Relaxed structures: P42/nmc ZrO2(100) on Pnnm PtO2(010)

3 cells of ZrO2(100) on 4 of PtO2(010), with [011] along [001]; the film is strained by +2.0% and −0.7% in the plane and −0.6% along its normal. The learned potential PET-MAD placed the film on the substrate, for up to three pairs of terminations. DFT then relaxed up to 6 Å on each side of the interface, with the rest of the substrate held and the rest of the film rigid, and the same atoms of each slab alone.

The interface (146 O, 40 Pt and 33 Zr atoms), relaxed in r2SCAN+rVV10:
219
Lattice="6.3087 0 0 0 9.0028 0 0 0 56" pbc="T T F"
O 3.153 2.664 6.819
O 6.307 2.664 6.819
O 3.153 7.165 6.819
O 6.307 7.165 6.819
Pt 1.575 2.214 7.908
Pt 4.729 2.214 7.908
Pt 1.575 6.716 7.908
Pt 4.729 6.716 7.908
O 3.152 1.612 8.991
O 6.306 1.612 8.991
O 1.575 3.913 8.956
O 4.73 3.913 8.956
O 3.152 6.113 8.991
O 6.306 6.113 8.991
O 1.575 8.415 8.956
O 4.73 8.415 8.956
Pt 3.152 0.003 10.122
Pt 6.307 0.003 10.122
Pt 3.152 4.504 10.122
Pt 6.307 4.504 10.122
O 1.576 0.632 11.205
O 4.73 0.632 11.205
O 1.576 5.134 11.205
O 4.73 5.134 11.205
O 0 2.891 11.291
O 3.154 2.891 11.291
O 0 7.392 11.291
O 3.154 7.392 11.291
Pt 1.577 2.251 12.368
Pt 4.731 2.251 12.368
Pt 1.577 6.752 12.368
Pt 4.731 6.752 12.368
O 0 1.621 13.452
O 3.154 1.621 13.452
O 1.577 3.872 13.546
O 4.731 3.872 13.546
O 0 6.123 13.452
O 3.154 6.123 13.452
O 1.577 8.374 13.546
O 4.731 8.374 13.546
Pt 0 0 14.63
Pt 3.154 0 14.63
Pt 0 4.501 14.63
Pt 3.154 4.501 14.63
O 1.577 0.629 15.715
O 4.731 0.629 15.715
O 1.577 5.131 15.715
O 4.731 5.131 15.715
O 0 2.88 15.808
O 3.154 2.88 15.808
O 0 7.381 15.808
O 3.154 7.381 15.808
Pt 1.577 2.251 16.892
Pt 4.731 2.251 16.892
Pt 1.577 6.752 16.892
Pt 4.731 6.752 16.892
O 0 1.621 17.977
O 3.154 1.621 17.977
O 0 6.123 17.977
O 3.154 6.123 17.977
O 1.577 3.872 18.07
O 4.731 3.872 18.07
O 1.577 8.374 18.07
O 4.731 8.374 18.07
Pt 0 0 19.155
Pt 3.154 0 19.155
Pt 0 4.501 19.155
Pt 3.154 4.501 19.155
O 1.577 0.629 20.24
O 4.731 0.629 20.24
O 1.577 5.131 20.24
O 4.731 5.131 20.24
O 0 2.88 20.333
O 3.154 2.88 20.333
O 0 7.381 20.333
O 3.154 7.381 20.333
Pt 1.577 2.251 21.417
Pt 4.731 2.251 21.417
Pt 1.577 6.752 21.417
Pt 4.731 6.752 21.417
O 0 1.621 22.502
O 3.154 1.621 22.502
O 0 6.123 22.502
O 3.154 6.123 22.502
O 1.577 3.872 22.595
O 4.731 3.872 22.595
O 1.577 8.374 22.595
O 4.731 8.374 22.595
Pt 0.004 0.005 23.668
Pt 3.156 0.008 23.667
Pt 3.152 4.498 23.676
Pt 6.306 4.5 23.674
O 4.727 0.649 24.731
O 1.579 0.674 24.728
O 1.583 5.124 24.757
O 4.728 5.131 24.752
O 0.017 7.386 24.823
O 3.177 7.4 24.83
O 3.136 2.896 24.865
O 6.294 2.895 24.865
Pt 4.704 2.259 25.941
Pt 1.606 6.771 25.905
Pt 4.747 6.764 25.907
Pt 1.567 2.285 25.954
O 6.276 1.621 27.029
O 0.029 6.155 27.013
O 3.175 6.21 27.035
O 1.647 8.423 26.998
O 4.772 8.387 27.037
O 3.139 1.701 27.087
O 4.665 3.849 27.11
O 1.545 3.875 27.156
Pt 0.067 8.927 28.112
Pt 6.215 4.484 28.19
Pt 3.201 8.794 28.182
Pt 3.124 4.347 28.285
O 4.805 0.249 29.299
O 1.596 0.361 29.349
O 1.507 5.217 29.253
O 4.73 4.709 29.383
O 0.929 8.217 29.934
O 1.356 3.398 31.212
O 5.318 1.994 31.29
Zr 1.281 5.509 31.29
O 5.788 6.734 31.322
Zr 5.221 8.801 31.301
O 3.243 0.565 31.377
Zr 3.316 2.757 31.531
O 3.315 4.999 31.54
O 0.254 0.317 32.829
Zr 0.15 2.667 32.801
Zr 4.6 5.811 32.896
O 1.956 6.782 32.855
O 0.163 4.826 32.991
O 4.383 3.415 33.141
O 4.315 7.934 33.06
Zr 2.425 8.866 33.141
O 2.192 2.039 33.177
O 3.633 5.387 34.716
O 3.668 0.731 34.772
O 5.916 2.1 34.765
Zr 1.393 5.875 34.775
O 5.815 6.739 34.782
Zr 5.619 8.829 34.802
Zr 3.384 2.864 34.872
O 1.506 8.276 34.89
O 1.625 3.84 34.979
O 0.112 0.451 36.582
O 2.201 1.953 36.583
Zr 0.327 2.882 36.581
O 4.318 3.451 36.582
O 0.098 4.954 36.583
Zr 4.533 5.883 36.581
O 2.215 6.452 36.582
O 4.304 7.955 36.583
Zr 2.43 8.884 36.581
O 3.705 0.778 38.37
O 5.8 2.274 38.369
Zr 3.477 2.853 38.369
O 1.602 3.779 38.37
O 3.697 5.275 38.369
Zr 1.374 5.854 38.369
O 5.808 6.78 38.37
O 1.594 8.276 38.369
Zr 5.58 8.855 38.369
O 0.112 0.451 40.155
O 2.201 1.953 40.156
Zr 0.327 2.882 40.154
O 4.318 3.451 40.155
O 0.098 4.954 40.156
Zr 4.533 5.883 40.154
O 2.215 6.452 40.155
O 4.304 7.955 40.156
Zr 2.43 8.884 40.154
O 3.705 0.778 41.943
O 5.8 2.274 41.942
Zr 3.477 2.853 41.942
O 1.602 3.779 41.943
O 3.697 5.275 41.942
Zr 1.374 5.854 41.942
O 5.808 6.78 41.943
O 1.594 8.276 41.942
Zr 5.58 8.855 41.942
O 0.112 0.451 43.728
O 2.201 1.953 43.729
Zr 0.327 2.882 43.727
O 4.318 3.451 43.728
O 0.098 4.954 43.729
Zr 4.533 5.883 43.727
O 2.215 6.452 43.728
O 4.304 7.955 43.729
Zr 2.43 8.884 43.727
O 3.735 0.784 45.398
Zr 3.441 2.804 45.408
O 1.632 3.785 45.398
Zr 1.338 5.804 45.408
O 5.838 6.786 45.398
Zr 5.544 8.805 45.408
O 5.807 2.294 45.55
O 3.704 5.295 45.55
O 1.601 8.296 45.55
O 6.271 0.365 47.311
O 2.042 1.832 47.331
O 4.168 3.366 47.311
O 6.247 4.833 47.331
O 2.065 6.367 47.311
O 4.145 7.834 47.331
Zr 0.021 2.65 47.579
Zr 4.227 5.651 47.579
Zr 2.124 8.652 47.579
Zr 3.142 2.613 48.852
Zr 1.039 5.614 48.852
Zr 5.245 8.615 48.852
O 5.264 1.897 49.126
O 3.161 4.897 49.126
O 1.058 7.898 49.126
O 3.288 0.476 49.167
O 1.185 3.477 49.167
O 5.39 6.478 49.167

The strained slab of P42/nmc ZrO2(100) alone (66 O and 33 Zr atoms), relaxed in r2SCAN+rVV10:
99
Lattice="6.3087 0 0 0 9.0028 0 0 0 32" pbc="T T F"
O 3.015 0.459 7.007
O 4.994 1.881 7.048
O 0.912 3.46 7.008
O 2.891 4.882 7.047
O 5.118 6.46 7.007
O 0.788 7.885 7.048
Zr 2.879 2.605 7.312
Zr 0.775 5.606 7.312
Zr 4.982 8.608 7.312
Zr 6.069 2.641 8.589
Zr 3.965 5.641 8.588
Zr 1.863 8.643 8.589
O 6.02 0.365 8.845
O 1.788 1.829 8.841
O 3.917 3.365 8.844
O 5.994 4.83 8.842
O 1.814 6.366 8.844
O 3.892 7.83 8.841
O 5.527 2.273 10.608
O 3.424 5.273 10.608
O 1.321 8.274 10.608
Zr 3.171 2.786 10.742
Zr 1.067 5.787 10.742
Zr 5.273 8.787 10.742
O 3.457 0.762 10.753
O 1.355 3.764 10.754
O 5.56 6.765 10.754
O 6.151 0.436 12.427
O 1.932 1.938 12.428
Zr 0.058 2.867 12.427
O 4.048 3.437 12.427
O 6.138 4.939 12.428
Zr 4.263 5.868 12.427
O 1.946 6.438 12.427
O 4.035 7.94 12.428
Zr 2.16 8.869 12.427
O 3.435 0.764 14.215
O 5.53 2.259 14.214
Zr 3.208 2.838 14.214
O 1.332 3.764 14.215
O 3.427 5.26 14.214
Zr 1.105 5.839 14.214
O 5.538 6.766 14.215
O 1.324 8.261 14.214
Zr 5.311 8.84 14.214
O 6.151 0.436 16
O 1.932 1.938 16.002
Zr 0.058 2.867 16
O 4.048 3.437 16
O 6.138 4.939 16.002
Zr 4.263 5.868 16
O 1.946 6.438 16
O 4.035 7.94 16.002
Zr 2.16 8.869 16
O 3.435 0.764 17.788
O 5.53 2.259 17.787
Zr 3.208 2.838 17.787
O 1.332 3.764 17.788
O 3.427 5.26 17.787
Zr 1.105 5.839 17.787
O 5.538 6.766 17.788
O 1.324 8.261 17.787
Zr 5.311 8.84 17.787
O 6.151 0.436 19.573
O 1.932 1.938 19.575
Zr 0.058 2.867 19.573
O 4.048 3.437 19.573
O 6.138 4.939 19.575
Zr 4.263 5.868 19.573
O 1.946 6.438 19.573
O 4.035 7.94 19.575
Zr 2.16 8.869 19.573
O 3.465 0.769 21.243
O 1.362 3.77 21.243
O 5.568 6.771 21.243
Zr 3.172 2.789 21.253
Zr 1.069 5.79 21.253
Zr 5.275 8.79 21.253
O 5.538 2.279 21.395
O 3.435 5.28 21.395
O 1.332 8.281 21.395
O 6.001 0.35 23.156
O 1.772 1.817 23.177
O 3.898 3.351 23.156
O 5.978 4.818 23.177
O 1.795 6.352 23.156
O 3.875 7.819 23.177
Zr 6.06 2.635 23.424
Zr 3.957 5.636 23.424
Zr 1.855 8.637 23.424
Zr 2.873 2.598 24.697
Zr 0.77 5.599 24.697
Zr 4.976 8.6 24.697
O 3.018 0.461 25.012
O 4.994 1.882 24.971
O 0.915 3.462 25.012
O 2.892 4.883 24.971
O 5.121 6.463 25.012
O 0.789 7.883 24.971
